Crystal record: Li2Cd2PBi (R3m)

Li2Cd2PBi was built from Li2Cd2PSb (R3m; itself a constructed crystal) by replacing Sb by Bi.

r2SCAN: meta-GGA DFT (VASP), gave the structure
PBEsol: plane-wave DFT (VASP), relaxed for itself
SevenNet-l3i5: machine-learned potential, relaxed for itself

Computing times, on virtual CPUs of a shared Intel Xeon server
Method | k-points | One run
r2SCAN (VASP) | 10×10×10 | not given
r2SCAN (GPAW) | 10×10×10 | 12 min on 8 CPUs
PBEsol (VASP) | 10×10×10 | not given
TPSS (VASP) | 10×10×10 | not given
HSE06 (VASP) | 10×10×10 | not given
SevenNet-l3i5 | n/a | under 1 s on 1 CPU
One run is the wall time to compute the 6-atom cell from scratch, at fixed geometry with those k-points, plus any analysis of its bands, orbitals and charges, which differs between methods. HSE06 (VASP) takes its exact exchange from every second k-point along each axis.

The formation energy's elemental references include orthorhombic P. The density of states is a broadened average over interpolated bands, and can be 20% or more from the value at the Fermi level itself.

The crystal is trigonal (R3m). Its primitive cell in JSON:
{"lattice_angstrom": [[-4.5798, 0.0, 0.0], [2.2899, -3.9662, 0.0], [2.2899, 1.3221, 7.4926]], "species": ["Li", "Li", "P", "Cd", "Cd", "Bi"], "fractional": [[0.9966, 0.9983, 0.9949], [0.0276, 0.5138, 0.5414], [0.7656, 0.8828, 0.6484], [0.5319, 0.7659, 0.2978], [0.5011, 0.2506, 0.7517], [0.7636, 0.3818, 0.1454]]}

At 0 K, PBEsol finds no imaginary vibration at the zone centre, though SevenNet-l3i5 finds a vibration that is very soft or unstable.

Property | r2SCAN | PBEsol | SevenNet-l3i5
Formation energy (eV/atom) | −0.411 | −0.313 | −0.324
Volume per atom (Å³) | 22.68 | 22.16 | 23.15
Bulk modulus (GPa) | n/a | 46 | 34
Density of states at E_F (states/eV per atom) | 0.02 | 0.05 | n/a
Shear modulus (GPa) | n/a | 23 | 11
Debye temperature from elasticity (K) | n/a | 233 | 163

It has no band gap in r2SCAN. It has none in HSE06 either. TM in the program VASP has no result, as its relaxation didn't settle in 14 steps.